Relaxed structures from a DFT study of Al on Y's site paired with one Y vacancy in Al2Y (Fd-3m)

They can include metastable forms and reference structures, such as a clean host or a free molecule. Learned potentials proposed many of the starting structures, and made any amorphous part.

A periodic cell (Al65Y30), relaxed in r2SCAN:
95
Lattice="7.8549 7.8549 7.8549 -7.8549 7.8549 7.8549 7.8549 -7.8549 7.8549" pbc="T T T"
Al 1.004 -0.974 2.996
Al 0.976 0.962 4.919
Al 2.921 2.973 4.891
Al -2.929 4.892 4.89
Y 1.964 -1.931 5.875
Y -1.939 1.951 5.868
Y 1.989 5.848 5.863
Y -5.898 5.908 5.923
Al -0.957 4.892 6.844
Al 4.855 -1.013 6.878
Al 2.899 0.95 6.89
Al 1 2.936 6.856
Al -2.924 6.853 6.856
Al 4.934 6.879 6.888
Y 4.084 3.798 7.722
Y -3.895 3.921 7.854
Al 6.826 -4.855 8.799
Al -0.973 2.939 8.824
Al 1.015 4.889 8.804
Al 2.975 6.842 8.814
Al -2.933 8.817 8.828
Al 4.92 8.836 8.837
Al 2.916 -1.01 8.856
Al 4.875 0.954 8.879
Al 6.907 2.994 8.888
Al -4.856 6.881 8.857
Y 5.905 -1.96 9.783
Y 1.983 1.962 9.793
Y -1.977 5.924 9.816
Y 5.925 5.907 9.809
Y 1.941 9.817 9.835
Al -5.643 9.897 10.063
Al 8.823 -0.975 10.769
Al 6.87 0.976 10.787
Al 4.912 2.946 10.794
Al -2.943 2.955 10.796
Al -4.896 4.935 10.811
Al 2.967 4.891 10.772
Al 1.004 6.845 10.768
Al -0.962 8.805 10.751
Al 6.852 8.823 10.831
Y 7.924 -4.008 11.656
Y 0.002 3.92 11.739
Y 3.923 -0.027 11.778
Y 7.857 3.921 11.812
Y 3.926 7.828 11.775
Y -3.857 8.011 11.85
Y -0.13 11.653 11.936
Al 6.887 -1.006 12.737
Al -0.974 6.842 12.707
Al 1.027 8.809 12.727
Al 0.985 0.981 12.772
Al 8.837 0.972 12.754
Al 2.942 2.944 12.757
Al 10.799 2.955 12.764
Al -2.957 4.93 12.75
Al 4.893 4.892 12.778
Al 6.859 6.853 12.783
Al 2.942 10.801 12.764
Y -1.942 1.97 13.765
Y 5.871 1.951 13.768
Y 1.931 5.895 13.758
Al 2.978 0.968 14.704
Al 10.809 0.971 14.724
Al 8.826 2.939 14.734
Al 0.946 3 14.678
Al 6.846 4.892 14.75
Al -1.013 4.954 14.694
Al 4.884 6.849 14.739
Al 2.935 8.83 14.722
Al 1.036 10.849 14.759
Al -0.926 12.853 14.781
Y -0.161 8.027 15.546
Y 7.892 -0.031 15.677
Y 11.742 3.92 15.709
Y 7.825 7.824 15.744
Y 3.804 3.846 15.776
Y 0.154 0.174 15.861
Al 0.922 4.978 16.629
Al 6.859 2.936 16.707
Al 8.807 4.889 16.722
Al 2.917 6.88 16.675
Al 4.902 8.827 16.689
Al 1.019 12.812 16.726
Y 5.865 5.849 17.696
Y 1.947 9.817 17.654
Al 12.76 2.944 18.649
Al 4.893 2.973 18.628
Al 2.93 4.936 18.637
Al 10.775 4.891 18.674
Al 8.816 6.842 18.682
Al 6.872 8.826 18.661
Y 3.924 7.884 19.631
Al 4.893 4.973 20.6
Al 6.891 6.879 20.641

A periodic cell (Al65Y30), relaxed in r2SCAN:
95
Lattice="7.8549 7.8549 7.8549 -7.8549 7.8549 7.8549 7.8549 -7.8549 7.8549" pbc="T T T"
Al -2.94 2.955 2.954
Y 0.173 3.777 3.776
Al -2.945 4.911 4.91
Al 0.96 0.959 4.95
Al 2.989 2.987 4.965
Y 1.98 -1.94 5.868
Y -1.939 1.979 5.868
Y 1.949 5.866 5.865
Y -6.022 6.021 6.02
Al 4.897 -0.979 6.854
Al 2.95 0.982 6.865
Al 0.983 2.949 6.865
Al -0.978 4.896 6.854
Al -2.948 6.862 6.861
Al 4.871 6.852 6.851
Y 0.013 7.844 7.843
Y 3.953 3.952 7.882
Al 6.863 -4.9 8.831
Al 2.952 -0.985 8.835
Al 4.912 0.981 8.836
Al -0.984 2.951 8.835
Al 6.875 2.953 8.84
Al 0.982 4.911 8.836
Al -4.899 6.861 8.831
Al 2.954 6.874 8.84
Al -2.902 8.814 8.813
Al 4.864 8.862 8.861
Al -6.275 9.433 9.433
Y 6.022 6.021 9.686
Y 5.916 -1.986 9.832
Y 1.975 1.974 9.808
Y -1.985 5.915 9.833
Y 1.955 9.829 9.828
Al 2.948 -2.932 10.816
Al 0.987 -0.981 10.807
Al 8.838 -0.989 10.803
Al -0.98 0.986 10.807
Al 6.871 0.981 10.805
Al -2.931 2.947 10.816
Al 4.924 2.963 10.8
Al -4.899 4.914 10.808
Al 2.964 4.923 10.8
Al 0.982 6.87 10.805
Al 8.833 6.861 10.809
Al -0.988 8.837 10.803
Al 6.862 8.832 10.808
Al -2.888 10.842 10.841
Y -4.077 8.027 11.631
Y 3.917 -0.012 11.787
Y -0.011 3.916 11.787
Y 7.844 3.933 11.77
Y 3.934 7.843 11.77
Y 0.03 11.807 11.806
Al 1.008 1.007 12.717
Al 6.877 -1 12.75
Al 8.837 0.982 12.765
Al 10.819 2.947 12.777
Al 2.956 2.955 12.768
Al -2.943 4.909 12.764
Al 4.912 4.911 12.763
Al -0.999 6.876 12.75
Al 6.863 6.862 12.76
Al 0.983 8.836 12.765
Al 2.948 10.818 12.777
Al -2.933 12.776 12.774
Y -1.988 9.803 13.719
Y 5.87 1.979 13.769
Y 1.98 5.869 13.769
Y -1.833 1.832 13.874
Al 2.956 0.978 14.715
Al 10.809 0.986 14.728
Al 0.979 2.955 14.716
Al 8.837 2.951 14.724
Al -0.992 4.906 14.716
Al 6.856 4.896 14.73
Al 4.897 6.855 14.73
Al 2.952 8.836 14.724
Al 0.987 10.808 14.728
Al -1.002 12.725 14.706
Y 11.789 3.916 15.697
Y 7.845 7.844 15.721
Y -0.01 7.867 15.698
Y 3.917 11.788 15.697
Y 3.778 3.777 15.881
Al 6.867 2.949 16.691
Al 8.838 4.911 16.689
Al 0.96 4.952 16.668
Al 2.95 6.866 16.691
Al 4.912 8.837 16.69
Al 1.008 12.718 16.716
Y 5.867 5.866 17.656
Y 1.975 9.809 17.683
Al 2.988 4.966 18.696
Y 3.953 7.883 19.661
Al 6.853 6.852 20.579

A periodic cell (Al65Y30), relaxed in r2SCAN:
95
Lattice="7.8549 7.8549 7.8549 -7.8549 7.8549 7.8549 7.8549 -7.8549 7.8549" pbc="T T T"
Al 1.739 1.658 2.157
Y 3.926 0.2 3.929
Al 0.998 0.99 4.912
Y 1.987 -1.91 5.869
Y -1.92 1.966 5.859
Al 5.699 1.659 6.117
Al 1.031 2.935 6.824
Al -0.946 4.905 6.843
Al 4.889 -1.001 6.884
Al 2.943 0.99 6.858
Al 6.913 4.974 6.917
Al -2.922 6.859 6.86
Al 4.926 6.881 6.88
Y 4.023 3.843 7.727
Y -3.881 3.927 7.849
Al 6.875 -4.881 8.814
Al 8.793 -2.88 8.797
Al 2.93 -0.983 8.834
Al -0.945 2.941 8.8
Al 6.895 2.974 8.835
Al 1.012 4.905 8.801
Al 2.968 6.856 8.816
Al -2.911 8.813 8.824
Al 4.922 8.838 8.838
Al 4.906 0.956 8.853
Al -4.884 6.906 8.852
Y 5.918 -1.975 9.8
Y 1.996 1.966 9.775
Y -1.974 5.943 9.828
Y 5.91 5.879 9.792
Y 1.939 9.826 9.851
Al 4.928 -4.908 10.791
Al 8.83 -0.974 10.784
Al -0.972 0.985 10.795
Al 6.871 0.983 10.788
Al 4.918 2.946 10.782
Al -2.932 2.974 10.787
Al 2.963 4.898 10.773
Al -4.895 4.95 10.802
Al 0.995 6.859 10.777
Al 8.825 6.854 10.82
Al -0.969 8.813 10.766
Al 6.857 8.811 10.803
Y 7.984 -4.013 11.686
Y 0.006 3.927 11.736
Y 3.936 -0.022 11.774
Y 7.857 3.931 11.813
Y 3.936 7.833 11.774
Y -0.14 11.647 11.948
Al 4.937 -2.957 12.746
Al 6.894 -0.999 12.742
Al -2.947 4.95 12.75
Al -0.996 6.906 12.739
Al 1.014 8.807 12.748
Al 0.987 0.98 12.758
Al 8.834 0.996 12.758
Al 2.943 2.942 12.759
Al 10.803 2.978 12.762
Al 4.896 4.895 12.777
Al 6.876 6.871 12.78
Al 2.95 10.797 12.766
Y 9.835 -1.918 13.73
Y -1.946 1.986 13.757
Y 5.859 1.971 13.771
Y 1.945 5.885 13.755
Y 1.955 13.739 13.765
Al 2.961 0.952 14.696
Al 10.807 0.996 14.731
Al 0.947 2.978 14.68
Al 8.828 2.96 14.737
Al -1.002 4.945 14.7
Al 6.853 4.903 14.745
Al 4.893 6.849 14.739
Al 2.952 8.835 14.722
Al 1.03 10.833 14.763
Y -0.06 7.943 15.635
Y 7.883 -0.008 15.682
Y 11.751 3.931 15.708
Y 7.834 7.834 15.73
Y 0.074 0.088 15.77
Y 3.762 3.792 15.85
Al 6.861 2.948 16.704
Al 8.82 4.902 16.711
Al 2.939 6.878 16.686
Al 4.915 8.84 16.682
Al 1.009 12.8 16.712
Y 5.877 5.862 17.688
Y 1.952 9.841 17.656
Al 4.941 3.032 18.623
Al 10.788 4.895 18.668
Al 2.979 4.974 18.676
Al 8.826 6.849 18.672
Y 3.933 7.917 19.632
Al 4.889 4.974 20.586
Al 6.879 6.877 20.626
